Relaxed structures: amorphous Fe74B20P6

A learned potential made each cell by melting and quenching, and DFT then relaxed it at 0 K.

A cell of the glass, with its volume free (20 B, 74 Fe and 6 P atoms), relaxed in r2SCAN:
100
Lattice="10.1445 0 0 0 10.1445 0 0 0 10.1445" pbc="T T T"
Fe 4.113 4.392 0.117
Fe 6.099 2.715 0.212
Fe 0.736 9.283 0.232
Fe 1.988 7.025 0.311
Fe 8.405 2.904 1.097
Fe 6.232 5.175 1.089
Fe 7.489 7.241 1.128
Fe 3.597 2.115 1.199
B 9.955 4.372 1.247
Fe 1.921 4.679 1.215
Fe 3.692 9.579 1.35
B 1.907 0.502 1.603
Fe 5.94 0.745 1.632
Fe 0.934 2.391 1.637
Fe 8.797 0.71 1.652
Fe 10.111 6.462 1.689
B 3.369 7.549 1.716
B 4.829 3.694 1.878
P 9.313 8.625 1.976
Fe 5.399 7.821 2.098
Fe 1.649 8.696 2.344
Fe 3.953 5.651 2.368
Fe 8.312 4.99 2.494
B 1.998 6.586 2.481
Fe 6.632 3.244 2.798
B 4.778 2.33 2.941
Fe 7.372 9.512 3.071
Fe 0.33 0.307 3.24
B 7.634 1.492 3.192
Fe 0.651 4.705 3.248
B 4.977 9.578 3.198
Fe 3.339 0.854 3.306
Fe 3.081 3.585 3.349
P 6.177 5.961 3.304
Fe 8.111 7.12 3.5
Fe 9.231 2.841 3.628
Fe 3.45 8.038 3.793
P 1.327 2.249 3.921
Fe 0.416 7.592 3.999
Fe 5.862 1.072 4.265
Fe 5.945 8.207 4.443
Fe 2.246 5.974 4.462
B 7.399 2.566 4.662
Fe 5.154 3.313 4.853
Fe 7.23 4.614 4.871
Fe 1.906 9.868 4.944
Fe 4.687 5.726 5.013
Fe 8.385 0.751 5.058
Fe 9.326 5.537 5.128
P 8.221 8.528 5.196
B 3.207 4.264 5.265
Fe 4.271 9.691 5.355
Fe 1.148 3.875 5.541
Fe 3.006 2.036 5.572
B 4.546 7.599 5.82
Fe 0.413 1.42 5.867
P 0.737 6.808 6.141
Fe 6.762 6.824 6.13
Fe 8.987 3.171 6.229
Fe 0.03 9.041 6.153
Fe 6.677 9.766 6.316
P 5.08 1.353 6.517
B 5.945 4.759 6.5
Fe 6.714 2.763 6.711
Fe 2.702 8.282 6.676
Fe 2.567 5.679 6.758
Fe 4.133 3.864 7.038
Fe 7.865 5.12 7.395
Fe 3.339 0.504 7.543
Fe 4.76 6.233 7.538
Fe 8.452 7.933 7.491
Fe 8.512 0.566 7.675
Fe 1.841 2.821 7.689
Fe 0.072 5.136 7.746
Fe 4.963 8.566 7.703
B 10.045 2.146 7.832
Fe 1.088 0.126 7.863
Fe 1.027 7.535 8.228
B 6.915 9.062 8.257
B 3.055 7.019 8.473
Fe 8.2 2.895 8.644
B 9.75 9.116 8.606
Fe 6.163 0.833 8.666
Fe 5.991 4.463 8.743
Fe 4.147 2.451 8.852
Fe 2.316 5.087 8.95
Fe 6.784 6.966 8.95
Fe 3.043 8.965 9.206
Fe 0.387 3.456 9.581
Fe 9.785 1.165 9.683
Fe 9.349 7.285 9.684
Fe 2.219 1.1 9.76
B 4.417 0.628 9.893
B 2.411 3.17 9.895
Fe 8.411 5.04 9.945
B 0.436 5.546 9.938
Fe 8.066 9.38 9.925
B 7.686 1.301 10.029
Fe 4.504 6.833 10.042
Fe 5.647 8.953 10.013

A cell of the glass, with its volume free (20 B, 74 Fe and 6 P atoms), relaxed in r2SCAN:
100
Lattice="10.1817 0 0 0 10.1817 0 0 0 10.1817" pbc="T T T"
Fe 2.25 5.7 0.221
Fe 9.626 5.516 0.59
Fe 1.046 7.937 0.561
Fe 6.691 0.479 0.836
B 7.824 2.255 0.838
Fe 9.925 2.293 0.769
Fe 3.91 1.417 0.995
Fe 6.059 7.775 1.049
Fe 3.47 8.021 1.014
Fe 9.108 9.697 0.978
Fe 7.003 5.538 1.266
Fe 1.47 0.327 1.358
Fe 3.518 3.769 1.383
B 1.912 2.325 1.504
Fe 6.069 3.082 1.58
Fe 1.155 4.235 1.725
P 4.941 9.659 1.714
Fe 4.555 5.786 2.141
Fe 8.561 7.232 2.206
Fe 8.632 3.82 2.304
B 9.978 0.543 2.551
Fe 8.076 1.279 2.634
Fe 2.13 6.347 2.646
B 9.909 5.571 2.687
P 1.61 8.547 2.693
B 6.63 4.545 3.016
Fe 6.919 9.173 2.963
Fe 0.326 2.362 3.061
Fe 5.48 1.246 3.243
Fe 3.326 10.142 3.156
Fe 2.679 2.457 3.348
Fe 4.503 7.984 3.303
B 2.872 4.604 3.487
Fe 6.513 6.681 3.58
Fe 9.227 9.185 3.615
Fe 4.734 3.625 3.669
Fe 0.728 4.44 4.1
Fe 1.19 0.025 4.158
Fe 0.149 6.987 4.171
B 9.468 1.101 4.251
Fe 7.12 2.852 4.257
Fe 8.427 5.291 4.341
B 6.298 4.804 4.692
B 2.084 5.902 4.744
Fe 4.256 5.811 4.785
Fe 2.52 8.023 4.774
Fe 7.595 0.492 5.053
Fe 5.13 9.816 5.066
Fe 7.81 8.157 5.206
B 3.032 9.942 5.193
Fe 3.72 1.621 5.304
B 5.849 1.553 5.417
Fe 1.136 2.017 5.363
Fe 9.141 3.004 5.501
P 5.382 7.683 5.462
Fe 2.692 4.023 5.6
B 9.855 0.295 5.721
B 9.002 6.609 5.847
Fe 5.28 3.419 5.922
B 7.316 4.051 5.996
Fe 0.178 8.273 6.212
Fe 0.514 5.606 6.31
Fe 6.905 6.116 6.266
Fe 2.623 6.657 6.708
Fe 1.616 10.161 6.659
P 0.753 3.497 6.978
Fe 3.747 9.036 6.999
Fe 7.305 2.125 7.073
Fe 8.489 9.951 7.219
P 4.156 4.75 7.254
Fe 6.334 8.766 7.325
Fe 5.073 0.979 7.365
Fe 8.698 4.797 7.404
Fe 2.781 2.155 7.461
Fe 4.959 6.75 7.482
Fe 8.613 7.419 7.672
B 1.721 8.406 7.729
Fe 0.139 1.446 7.824
Fe 6.288 4.285 7.972
Fe 2.247 4.742 8.242
B 6.777 0.407 8.469
Fe 0.648 6.673 8.581
Fe 0.056 9.192 8.8
Fe 3.142 7.587 8.958
B 3.938 1.476 9.102
Fe 0.198 4.039 9.119
Fe 7.012 6.316 9.109
Fe 2.4 10.103 9.119
B 5.43 7.8 9.173
Fe 8.493 1.161 9.349
Fe 4.146 3.534 9.258
Fe 6.135 2.201 9.431
Fe 7.434 8.895 9.434
Fe 4.935 9.793 9.476
Fe 1.965 2.345 9.701
B 0.447 0.76 9.77
Fe 8.016 3.833 9.791
Fe 4.698 5.894 9.852
P 9.065 7.527 10.023
B 6.003 4.325 10.054

A cell of the glass, with its volume free (20 B, 74 Fe and 6 P atoms), relaxed in r2SCAN:
100
Lattice="10.1889 0 0 0 10.1889 0 0 0 10.1889" pbc="T T T"
Fe 4.175 9.909 0.234
Fe 8.717 7.328 0.347
Fe 6.522 8.581 0.326
Fe 8.948 2.824 0.372
Fe 4.01 7.292 0.568
B 9.087 0.717 0.732
P 8.117 4.979 0.662
B 2.502 8.733 0.842
Fe 0.308 9.296 0.766
P 4.622 4.703 0.878
Fe 6.245 6.126 0.87
Fe 4.643 2.132 0.983
Fe 2.012 2.771 1.303
Fe 2.447 5.205 1.253
Fe 0.088 5.45 1.461
Fe 2.356 0.485 1.689
Fe 6.566 3.652 1.915
Fe 5.812 0.268 2.023
Fe 8.432 9.277 1.956
B 9.87 7.57 2.081
Fe 1.824 7.379 2.193
Fe 7.851 1.515 2.428
Fe 0.113 1.414 2.544
Fe 8.103 6.393 2.524
Fe 4.137 6.386 2.724
Fe 6.177 7.938 2.7
Fe 3.755 8.94 2.745
Fe 3.758 3.622 2.812
B 5.643 2.184 2.88
Fe 8.771 3.944 3.008
B 2.173 2.094 3.235
Fe 0.619 9.065 3.213
Fe 1.109 3.951 3.316
B 2.257 5.738 3.403
B 7.247 9.804 3.461
Fe 6.126 5.359 3.617
Fe 4.024 1.255 3.662
Fe 0.171 6.313 3.792
B 5.468 9.622 3.821
Fe 8.639 8.11 4.037
B 8.86 2.308 4.292
Fe 9.153 0.216 4.475
Fe 1.795 0.434 4.507
Fe 6.696 1.339 4.614
Fe 5.352 3.323 4.634
B 6.984 7.006 4.577
Fe 2.559 7.691 4.584
Fe 3.816 5.113 4.739
Fe 8.306 5.531 4.891
Fe 5.011 7.497 4.863
B 0.242 1.798 5.063
B 7.708 3.443 5.178
Fe 6.812 9.081 5.3
Fe 2.193 2.797 5.353
Fe 10.007 3.852 5.414
Fe 4.313 9.873 5.371
Fe 1.65 5.62 5.485
Fe 0.345 8.379 5.626
B 2.282 9.353 6.018
P 4.399 1.765 6.187
Fe 6.103 5.383 6.156
Fe 8.553 1.774 6.334
B 3.631 8.34 6.445
Fe 9.796 6.245 6.631
Fe 7.648 7.362 6.605
Fe 3.802 6.336 6.733
P 8.693 9.53 6.653
Fe 6.251 2.994 6.799
Fe 0.727 0.434 6.865
B 5.39 8.685 6.881
Fe 6.501 0.521 7.027
Fe 3.904 3.92 6.986
Fe 8.225 4.357 7.163
Fe 1.846 7.834 7.397
Fe 1.496 4.53 7.475
Fe 3.445 0.043 7.605
B 5.771 7.04 7.567
Fe 2.259 2.14 7.986
Fe 10.057 2.808 7.966
B 0.796 6.377 8.277
P 7.729 2.346 8.421
Fe 9.635 8.222 8.423
Fe 4.107 7.998 8.524
Fe 5.086 5.306 8.622
Fe 9.103 0.542 8.681
Fe 4.911 1.794 8.669
Fe 7.44 6.325 8.726
P 5.629 9.696 8.749
Fe 2.773 5.871 8.992
Fe 9.508 5.301 9.082
Fe 1.882 9.682 9.235
B 5.702 7.128 9.381
Fe 3.467 3.524 9.527
Fe 6.392 3.65 9.679
Fe 1.083 4.01 9.743
B 2.958 1.422 9.928
Fe 0.719 1.468 9.981
Fe 1.141 7.195 10.107
B 8.496 9.359 10.063
Fe 7.02 0.861 10.173

A cell of the glass, with its volume free (20 B, 74 Fe and 6 P atoms), relaxed in r2SCAN:
100
Lattice="10.1604 0 0 0 10.1604 0 0 0 10.1604" pbc="T T T"
B 6.677 8.842 0.074
Fe 3.448 0.658 0.252
Fe 1.857 8.728 0.575
Fe 2.197 4.723 0.652
Fe 10.053 0.123 0.834
Fe 5.284 2.152 0.827
Fe 9.947 4.009 0.797
Fe 7.535 0.808 0.917
Fe 8.597 6.118 0.942
Fe 5.927 7.097 1
B 0.689 2.12 1.181
Fe 7.56 3.472 1.18
Fe 4.769 4.574 1.389
Fe 8.246 8.519 1.485
Fe 0.794 6.462 1.633
B 6.824 5.338 1.671
Fe 5.72 9.636 1.702
Fe 2.933 2.66 1.835
Fe 3.319 6.743 1.774
B 0.181 8.468 1.827
P 3.504 9.139 1.975
Fe 1.647 0.618 2.404
Fe 9.147 2.005 2.446
B 4.765 2.94 2.78
Fe 0.984 3.36 2.91
Fe 8.887 4.862 2.895
Fe 6.528 1.773 2.968
B 4.945 6.124 2.994
Fe 7.062 6.979 3.007
Fe 4.253 0.867 3.056
Fe 1.76 8.31 3.326
Fe 9.641 9.885 3.27
Fe 6.213 4.37 3.358
Fe 7.304 9.584 3.486
B 7.889 3.166 3.626
Fe 9.563 7.376 3.568
Fe 4.896 8.199 3.569
Fe 3.441 4.438 3.728
Fe 1.179 5.57 3.807
Fe 2.511 1.829 4.404
B 1.484 10.129 4.423
P 7.941 5.858 4.731
Fe 3.247 6.787 4.651
Fe 0.127 1.493 4.805
Fe 5.202 2.721 4.804
B 1.612 3.732 4.85
Fe 5.599 0.106 4.971
Fe 9.607 3.85 4.967
Fe 5.645 6.085 4.976
Fe 7.832 1.632 5.06
B 1.146 7.176 5.058
B 8.588 9.927 5.189
Fe 7.661 8.022 5.386
Fe 3.16 9.164 5.384
Fe 0.239 8.998 5.543
Fe 7.289 3.943 5.728
P 5.43 8.164 5.992
P 4.035 1.208 6.138
P 3.965 5.214 6.139
Fe 9.671 6.268 6.135
Fe 3.213 3.202 6.209
Fe 1.722 5.391 6.293
Fe 0.962 2.868 6.602
Fe 1.847 0.586 6.785
Fe 6.197 1.891 6.935
Fe 7.07 9.77 6.9
Fe 9.309 0.556 7.016
Fe 7.03 6.146 6.965
Fe 1.485 7.748 7.082
Fe 8.745 2.822 7.34
Fe 3.907 7.143 7.428
Fe 5.44 4.288 7.5
Fe 4.531 9.727 7.517
Fe 9.014 8.048 7.577
B 7.472 4.341 7.889
B 0.433 1.742 8.138
B 0.444 6.316 8.109
B 7.673 1.143 8.306
Fe 2.98 4.314 8.321
Fe 4.245 2.099 8.427
Fe 6.244 7.818 8.423
Fe 0.449 4.124 8.539
P 2.669 9.005 8.529
Fe 8.735 5.87 8.649
Fe 0.639 9.882 8.743
Fe 6.788 2.765 9.137
Fe 5.908 0.343 9.24
Fe 8.332 9.609 9.197
B 8.493 3.929 9.32
Fe 2.149 6.727 9.319
B 4.997 3.854 9.499
Fe 4.382 5.985 9.525
Fe 1.731 2.281 9.605
Fe 9.256 1.96 9.675
Fe 6.658 5.266 9.672
B 7.814 7.531 9.731
Fe 9.98 7.809 9.839
B 0.355 5.767 9.873
Fe 4.358 8.461 9.906
B 3.55 3.169 10.131
